Relaxed structures: Cmc21 Ge2ON2(100) on Cmc21 BaZnF4(110)

3 cells of Ge2ON2(100) on 2 of BaZnF4(110), with [010] along [001]; the film is strained by +0.3% and −2.6% in the plane and +0.8% along its normal. The learned potential PET-MAD placed the film on the substrate, for up to three pairs of terminations. DFT then relaxed up to 6 Å on each side of the interface, with the rest of the substrate held and the rest of the film rigid, and the same atoms of each slab alone.

The interface (20 Ba, 80 F, 48 Ge, 48 N, 24 O and 20 Zn atoms), relaxed in r2SCAN+rVV10:
240
Lattice="5.7647 0 0 0 14.933 0 0 0 53.76" pbc="T T F"
F 2.773 2.723 6.954
F 2.773 10.19 6.954
Zn 2.816 1.023 7.675
Zn 2.816 8.49 7.675
F 1.517 7.115 7.834
F 4.244 7.26 7.784
F 1.517 14.582 7.834
F 4.244 14.726 7.784
Ba 2.987 4.802 8.539
Ba 2.987 12.268 8.539
F 5.356 3.62 9.047
F 5.356 11.086 9.047
F 2.653 1.682 9.571
F 2.653 9.149 9.571
Ba 5.761 0.742 9.759
Ba 5.761 8.209 9.759
F 1.37 5.626 10.419
F 4.383 6.074 10.395
F 1.37 13.093 10.419
F 4.383 13.54 10.395
Zn 5.554 4.506 10.843
Zn 5.554 11.973 10.843
F 3.632 3.753 11.163
F 3.632 11.219 11.163
F 0.818 2.929 11.414
F 0.818 10.396 11.414
Zn 2.676 2.103 11.637
Zn 2.676 9.569 11.637
F 4.244 0.969 11.908
F 4.244 8.436 11.908
F 1.477 0.549 12.009
F 1.477 8.015 12.009
Ba 2.863 5.901 12.651
Ba 2.863 13.368 12.651
F 5.519 4.965 12.951
F 5.519 12.431 12.951
F 2.636 2.837 13.576
F 2.636 10.304 13.576
Ba 5.754 1.911 13.849
Ba 5.754 9.377 13.849
F 4.358 7.247 14.475
F 4.358 14.713 14.475
F 1.354 6.859 14.589
F 1.354 14.325 14.589
Zn 5.557 5.725 14.923
Zn 5.557 13.191 14.923
F 3.696 4.879 15.172
F 3.696 12.345 15.172
F 0.813 4.112 15.397
F 0.813 11.578 15.397
Zn 2.674 3.266 15.646
Zn 2.674 10.732 15.646
F 4.236 2.132 15.98
F 4.236 9.598 15.98
F 1.475 1.744 16.094
F 1.475 9.21 16.094
Ba 2.872 7.08 16.72
Ba 2.872 14.546 16.72
F 5.519 6.153 16.993
F 5.519 13.62 16.993
F 2.636 4.026 17.618
F 2.636 11.492 17.618
Ba 5.754 3.099 17.891
Ba 5.754 10.566 17.891
F 4.358 0.969 18.517
F 4.358 8.435 18.517
F 1.354 0.581 18.631
F 1.354 8.047 18.631
Zn 5.557 6.913 18.965
Zn 5.557 14.38 18.965
F 3.696 6.067 19.213
F 3.696 13.534 19.213
F 0.813 5.3 19.439
F 0.813 12.767 19.439
Zn 2.674 4.454 19.688
Zn 2.674 11.921 19.688
F 4.236 3.32 20.021
F 4.236 10.787 20.021
F 1.475 2.932 20.135
F 1.475 10.399 20.135
Ba 2.872 0.802 20.762
Ba 2.872 8.268 20.762
F 5.519 7.342 21.034
F 5.519 14.808 21.034
F 2.636 5.214 21.66
F 2.636 12.681 21.66
Ba 0.005 4.253 22.01
Ba 5.737 11.821 21.954
F 4.284 2.187 22.61
F 4.4 9.623 22.615
F 1.344 1.869 22.697
F 1.335 9.143 22.779
Zn 5.563 0.701 22.947
Zn 5.52 8.024 22.939
F 3.829 14.627 23.089
F 3.675 7.298 23.179
F 0.966 14.099 23.409
F 0.745 6.445 23.486
Zn 2.803 13.063 23.712
Zn 2.687 5.679 23.811
F 1.517 11.629 24.066
F 4.353 4.745 24.166
F 4.302 11.824 24.213
F 1.575 4.115 24.447
Ba 2.837 9.461 24.83
Ba 2.799 1.736 24.931
F 5.372 1.098 24.983
F 2.45 6.74 25.497
F 5.223 8.376 25.492
F 2.937 13.904 25.478
Ba 0.114 13.325 25.866
Ba 0.14 5.563 26.145
F 1.032 10.618 26.447
F 4.369 3.176 26.5
F 1.277 0.661 26.831
Zn 5.708 1.962 26.993
Zn 0.089 9.2 27.16
F 4.112 0.624 27.923
O 1.095 3.234 27.92
O 0.995 7.781 27.932
F 4.132 10.193 27.905
F 3.938 5.676 28.017
O 0.91 13.034 28.093
Ge 1.686 2.716 29.457
Ge 1.656 7.625 29.521
Ge 1.671 12.662 29.524
Ge 3.521 0.182 29.559
Ge 3.505 5.148 29.637
Ge 3.521 10.108 29.643
N 1.897 0.931 29.833
N 3.393 3.371 29.797
N 3.35 8.329 29.827
N 1.898 10.844 29.824
N 3.401 13.336 29.785
N 1.867 5.859 29.884
N 4.792 0.898 30.644
N 4.803 10.89 30.636
N 4.767 5.872 30.715
N 0.48 8.367 30.731
N 0.519 3.358 30.765
N 0.574 13.32 30.898
Ge 0.687 0.19 31.005
Ge 4.607 2.666 30.989
Ge 0.649 5.132 31.03
Ge 4.589 7.645 31.007
Ge 0.674 10.144 30.998
Ge 4.63 12.677 30.989
O 1.131 0.728 32.62
O 4.042 3.124 32.592
O 1.153 5.663 32.622
O 4.035 8.127 32.601
O 1.159 10.615 32.61
O 4.008 13.05 32.596
Ge 0.617 0.207 34.221
Ge 4.573 2.696 34.216
Ge 0.617 5.184 34.221
Ge 4.573 7.674 34.216
Ge 0.617 10.162 34.221
Ge 4.573 12.652 34.216
N 4.729 0.922 34.518
N 0.469 3.407 34.506
N 4.729 5.899 34.518
N 0.469 8.385 34.506
N 4.729 10.877 34.518
N 0.469 13.362 34.506
N 1.846 0.921 35.362
N 3.351 3.407 35.374
N 1.846 5.898 35.362
N 3.351 8.384 35.374
N 1.846 10.876 35.362
N 3.351 13.362 35.374
Ge 3.5 0.206 35.658
Ge 1.69 2.695 35.664
Ge 3.5 5.184 35.658
Ge 1.69 7.673 35.664
Ge 3.5 10.162 35.658
Ge 1.69 12.651 35.664
O 3.99 0.647 37.283
O 1.146 3.128 37.283
O 3.99 5.624 37.283
O 1.146 8.105 37.283
O 3.99 10.602 37.283
O 1.146 13.083 37.283
Ge 3.499 0.207 38.909
Ge 1.69 2.696 38.903
Ge 3.499 5.184 38.909
Ge 1.69 7.674 38.903
Ge 3.499 10.162 38.909
Ge 1.69 12.652 38.903
N 1.846 0.922 39.205
N 3.351 3.407 39.194
N 1.846 5.899 39.205
N 3.351 8.385 39.194
N 1.846 10.877 39.205
N 3.351 13.362 39.194
N 4.729 0.921 40.05
N 4.729 5.898 40.05
N 4.729 10.876 40.05
N 0.469 3.407 40.062
N 0.469 8.384 40.062
N 0.469 13.362 40.062
Ge 0.618 0.206 40.346
Ge 0.618 5.184 40.346
Ge 0.618 10.162 40.346
Ge 4.572 2.695 40.351
Ge 4.572 7.673 40.351
Ge 4.572 12.651 40.351
O 1.146 0.628 41.97
O 4.064 3.156 41.97
O 1.146 5.606 41.97
O 4.064 8.134 41.97
O 1.146 10.583 41.97
O 4.064 13.112 41.97
Ge 0.563 0.235 43.582
Ge 4.56 2.666 43.584
Ge 0.563 5.213 43.582
Ge 4.56 7.644 43.584
Ge 0.563 10.19 43.582
Ge 4.56 12.621 43.584
N 4.662 0.89 43.823
N 4.662 5.868 43.823
N 4.662 10.846 43.823
N 0.42 3.441 43.941
N 0.42 8.419 43.941
N 0.42 13.396 43.941
N 1.84 0.903 44.712
Ge 1.812 2.643 44.657
N 3.363 3.45 44.722
N 1.84 5.881 44.712
Ge 1.812 7.621 44.657
N 3.363 8.428 44.722
N 1.84 10.858 44.712
Ge 1.812 12.599 44.657
N 3.363 13.405 44.722
Ge 3.577 0.255 45.253
Ge 3.577 5.232 45.253
Ge 3.577 10.21 45.253
O 4.003 0.667 46.78
O 4.003 5.645 46.78
O 4.003 10.623 46.78

The strained slab of Cmc21 Ge2ON2(100) alone (48 Ge, 48 N and 24 O atoms), relaxed in r2SCAN+rVV10:
120
Lattice="5.7647 0 0 0 14.933 0 0 0 32" pbc="T T F"
O 1.112 3.244 6.572
O 1.112 8.222 6.573
O 1.112 13.2 6.572
Ge 1.626 2.756 8.046
Ge 1.627 7.734 8.047
Ge 1.627 12.712 8.046
Ge 3.424 0.163 8.588
N 1.877 0.983 8.591
N 3.377 3.398 8.572
Ge 3.424 5.141 8.588
N 1.877 5.96 8.591
N 3.378 8.376 8.572
Ge 3.424 10.119 8.588
N 1.877 10.938 8.591
N 3.378 13.354 8.572
N 4.806 0.963 9.339
N 4.806 5.94 9.339
N 4.806 10.918 9.339
N 0.565 3.384 9.516
N 0.564 8.362 9.516
N 0.565 13.34 9.516
Ge 0.669 0.188 9.705
Ge 4.654 2.736 9.708
Ge 0.669 5.165 9.705
Ge 4.654 7.713 9.708
Ge 0.669 10.143 9.706
Ge 4.654 12.691 9.708
O 1.121 0.71 11.323
O 4.044 3.128 11.316
O 1.121 5.688 11.323
O 4.044 8.106 11.316
O 1.121 10.665 11.323
O 4.044 13.084 11.316
Ge 0.632 0.216 12.938
Ge 4.588 2.706 12.932
Ge 0.632 5.194 12.938
Ge 4.588 7.683 12.932
Ge 0.632 10.172 12.938
Ge 4.588 12.661 12.932
N 4.743 0.931 13.234
N 0.483 3.417 13.223
N 4.743 5.909 13.234
N 0.483 8.394 13.223
N 4.743 10.886 13.234
N 0.483 13.372 13.223
N 1.861 0.93 14.079
N 3.366 3.416 14.091
N 1.861 5.908 14.079
N 3.366 8.394 14.091
N 1.861 10.886 14.079
N 3.366 13.372 14.091
Ge 3.515 0.216 14.375
Ge 1.705 2.705 14.38
Ge 3.515 5.194 14.375
Ge 1.705 7.682 14.38
Ge 3.515 10.171 14.375
Ge 1.705 12.66 14.38
O 4.005 0.656 16
O 1.161 3.137 16
O 4.005 5.634 16
O 1.161 8.115 16
O 4.005 10.612 16
O 1.161 13.092 16
Ge 3.514 0.216 17.625
Ge 1.705 2.706 17.62
Ge 3.514 5.194 17.625
Ge 1.705 7.683 17.62
Ge 3.514 10.172 17.625
Ge 1.705 12.661 17.62
N 1.861 0.931 17.922
N 3.366 3.417 17.91
N 1.861 5.909 17.922
N 3.366 8.394 17.91
N 1.861 10.886 17.922
N 3.366 13.372 17.91
N 4.743 0.93 18.767
N 0.483 3.416 18.778
N 4.743 5.908 18.767
N 0.483 8.394 18.778
N 4.743 10.886 18.767
N 0.483 13.372 18.778
Ge 0.632 0.216 19.062
Ge 4.587 2.705 19.068
Ge 0.632 5.194 19.062
Ge 4.587 7.682 19.068
Ge 0.632 10.171 19.062
Ge 4.587 12.66 19.068
O 1.16 0.637 20.687
O 4.079 3.166 20.687
O 1.16 5.615 20.687
O 4.079 8.143 20.687
O 1.16 10.593 20.687
O 4.079 13.121 20.687
Ge 0.578 0.244 22.299
Ge 4.575 2.676 22.301
Ge 0.578 5.222 22.299
Ge 4.575 7.653 22.301
Ge 0.578 10.2 22.299
Ge 4.575 12.631 22.301
N 4.677 0.9 22.54
N 4.677 5.878 22.54
N 4.677 10.855 22.54
N 0.435 3.451 22.658
N 0.435 8.428 22.658
N 0.435 13.406 22.658
N 1.855 0.912 23.429
Ge 1.827 2.653 23.374
N 3.378 3.459 23.439
N 1.855 5.89 23.429
Ge 1.827 7.631 23.374
N 3.378 8.437 23.439
N 1.855 10.868 23.429
Ge 1.827 12.608 23.374
N 3.378 13.415 23.439
Ge 3.592 0.264 23.97
Ge 3.592 5.242 23.97
Ge 3.592 10.219 23.97
O 4.018 0.677 25.496
O 4.018 5.655 25.496
O 4.018 10.632 25.496

The interface (20 Ba, 80 F, 48 Ge, 48 N, 24 O and 20 Zn atoms), relaxed in r2SCAN+rVV10:
240
Lattice="5.7647 0 0 0 14.933 0 0 0 53.76" pbc="T T F"
F 2.634 0.116 7.031
F 2.634 7.583 7.031
Ba 0.085 6.824 7.282
Ba 0.085 14.29 7.282
F 4.396 4.8 7.694
F 4.396 12.267 7.694
F 1.274 4.52 7.804
F 1.274 11.987 7.804
Zn 5.57 3.393 8.348
Zn 5.57 10.86 8.348
F 0.803 1.718 8.475
F 0.803 9.185 8.475
F 3.878 2.395 8.579
F 3.878 9.861 8.579
Zn 2.718 0.856 8.857
Zn 2.718 8.323 8.857
F 4.282 7.144 9.295
F 4.282 14.611 9.295
F 1.469 6.858 9.468
F 1.469 14.325 9.468
Ba 2.869 4.675 9.928
Ba 2.869 12.142 9.928
F 5.593 3.765 10.32
F 5.593 11.232 10.32
F 2.584 1.666 10.879
F 2.584 9.133 10.879
Ba 5.748 0.733 11.197
Ba 5.748 8.199 11.197
F 4.364 6.037 11.806
F 4.364 13.503 11.806
F 1.377 5.622 11.923
F 1.377 13.089 11.923
Zn 5.557 4.536 12.269
Zn 5.557 12.003 12.269
F 3.696 3.69 12.517
F 3.696 11.157 12.517
F 0.813 2.923 12.743
F 0.813 10.39 12.743
Zn 2.674 2.077 12.992
Zn 2.674 9.544 12.992
F 4.236 0.943 13.325
F 4.236 8.41 13.325
F 1.475 0.555 13.439
F 1.475 8.022 13.439
Ba 2.872 5.891 14.066
Ba 2.872 13.358 14.066
F 5.519 4.965 14.338
F 5.519 12.431 14.338
F 2.636 2.837 14.964
F 2.636 10.304 14.964
Ba 5.754 1.911 15.236
Ba 5.754 9.377 15.236
F 4.358 7.247 15.863
F 4.358 14.713 15.863
F 1.354 6.859 15.977
F 1.354 14.325 15.977
Zn 5.557 5.725 16.31
Zn 5.557 13.191 16.31
F 3.696 4.879 16.559
F 3.696 12.345 16.559
F 0.813 4.112 16.785
F 0.813 11.578 16.785
Zn 2.674 3.266 17.033
Zn 2.674 10.732 17.033
F 4.236 2.132 17.367
F 4.236 9.598 17.367
F 1.475 1.744 17.481
F 1.475 9.21 17.481
Ba 2.872 7.08 18.108
Ba 2.872 14.546 18.108
F 5.519 6.153 18.38
F 5.519 13.62 18.38
F 2.636 4.026 19.006
F 2.636 11.492 19.006
Ba 5.754 3.099 19.278
Ba 5.754 10.566 19.278
F 4.358 0.969 19.904
F 4.358 8.435 19.904
F 1.354 0.581 20.019
F 1.354 8.047 20.019
Zn 5.557 6.913 20.352
Zn 5.557 14.38 20.352
F 3.696 6.067 20.601
F 3.696 13.534 20.601
F 0.813 5.3 20.826
F 0.813 12.767 20.826
Zn 2.674 4.454 21.075
Zn 2.674 11.921 21.075
F 4.247 10.825 21.411
F 4.245 3.335 21.454
F 1.465 2.931 21.557
F 1.506 10.407 21.607
Ba 2.916 0.866 22.125
Ba 2.765 8.12 22.229
F 5.541 14.743 22.409
F 5.46 7.261 22.459
F 2.568 5.359 22.897
F 2.744 12.878 22.984
Ba 5.716 11.805 23.345
Ba 0.073 4.461 23.447
F 4.596 2.131 23.899
F 4.362 9.56 23.921
F 1.476 1.789 24.148
Zn 5.708 0.572 24.233
F 1.262 9.178 24.201
Zn 5.489 7.99 24.33
F 0.946 6.645 24.944
F 1.048 14.132 24.937
F 3.909 14.786 24.9
Zn 2.763 13.146 25.011
F 3.75 7.364 25.1
F 1.583 11.62 25.251
F 4.066 4.737 25.422
F 4.226 11.988 25.494
F 1.422 4.183 25.743
Zn 2.534 5.841 25.9
Ba 3.166 2.413 26.043
Ba 2.943 9.722 26.161
O 2.233 6.465 27.722
O 2.098 1.095 27.812
F 5.178 8.828 27.841
F 5.016 3.635 27.87
O 2.279 11.336 27.971
Ge 1.692 5.912 29.238
Ge 1.638 0.918 29.405
Ge 5.607 3.389 29.491
Ge 5.592 8.339 29.483
Ge 1.681 10.866 29.451
N 1.496 4.118 29.654
N 5.75 6.567 29.688
N 5.724 1.616 29.768
N 1.442 9.082 29.792
N 5.704 11.528 29.827
Ge 5.673 13.269 29.929
N 1.461 14.065 29.878
N 4.362 4.106 30.609
N 2.83 6.536 30.596
N 4.304 9.04 30.567
N 4.29 14.125 30.578
N 2.8 1.639 30.674
N 2.791 11.521 30.821
Ge 4.472 0.992 30.915
Ge 2.674 3.437 30.89
Ge 4.522 5.89 30.877
Ge 2.654 8.299 30.905
Ge 4.45 10.785 30.961
Ge 2.702 13.306 30.973
O 5.067 1.323 32.532
O 2.188 3.874 32.528
O 5.022 6.34 32.514
O 2.202 8.812 32.527
O 5.077 11.283 32.532
O 2.201 13.865 32.553
Ge 4.517 0.902 34.141
Ge 2.708 3.39 34.147
Ge 4.517 5.88 34.141
Ge 2.708 8.368 34.147
Ge 4.517 10.857 34.141
Ge 2.708 13.346 34.147
N 2.857 1.613 34.431
N 4.361 4.105 34.443
N 2.857 6.59 34.431
N 4.361 9.083 34.443
N 2.857 11.568 34.431
N 4.361 14.06 34.443
N 5.739 1.613 35.3
N 1.479 4.104 35.288
N 5.739 6.59 35.3
N 1.479 9.082 35.288
N 5.739 11.568 35.3
N 1.479 14.06 35.288
Ge 1.635 0.901 35.589
Ge 5.59 3.39 35.584
Ge 1.635 5.879 35.589
Ge 5.59 8.368 35.584
Ge 1.635 10.857 35.589
Ge 5.59 13.345 35.584
O 2.18 1.333 37.209
O 5.1 3.83 37.209
O 2.18 6.311 37.209
O 5.1 8.808 37.209
O 2.18 11.289 37.209
O 5.1 13.786 37.209
Ge 1.635 0.902 38.828
Ge 5.591 3.39 38.834
Ge 1.635 5.88 38.828
Ge 5.591 8.368 38.834
Ge 1.635 10.857 38.828
Ge 5.591 13.346 38.834
N 5.739 1.613 39.119
N 1.479 4.105 39.13
N 5.739 6.59 39.119
N 1.479 9.083 39.13
N 5.739 11.568 39.119
N 1.479 14.06 39.13
N 2.857 1.613 39.987
N 4.361 4.104 39.975
N 2.857 6.59 39.987
N 4.361 9.082 39.975
N 2.857 11.568 39.987
N 4.361 14.06 39.975
Ge 4.518 0.901 40.276
Ge 2.708 3.39 40.271
Ge 4.518 5.879 40.276
Ge 2.708 8.368 40.271
Ge 4.518 10.857 40.276
Ge 2.708 13.345 40.271
O 5.026 1.362 41.896
O 2.18 3.812 41.895
O 5.026 6.34 41.896
O 2.18 8.789 41.895
O 5.026 11.317 41.896
O 2.18 13.767 41.895
Ge 4.53 0.872 43.509
Ge 2.763 3.418 43.507
Ge 4.53 5.85 43.509
Ge 2.763 8.396 43.507
Ge 4.53 10.827 43.509
Ge 2.763 13.374 43.507
N 4.428 4.074 43.748
N 4.428 9.052 43.748
N 4.428 14.029 43.748
N 2.905 1.647 43.866
N 2.905 6.625 43.866
N 2.905 11.602 43.866
Ge 1.514 0.849 44.582
N 5.727 1.656 44.648
N 1.485 4.086 44.638
Ge 1.514 5.827 44.582
N 5.727 6.633 44.648
N 1.485 9.064 44.638
Ge 1.514 10.805 44.582
N 5.727 11.611 44.648
N 1.485 14.042 44.638
Ge 5.513 3.438 45.179
Ge 5.513 8.416 45.179
Ge 5.513 13.393 45.179
O 5.087 3.851 46.705
O 5.087 8.829 46.705
O 5.087 13.806 46.705
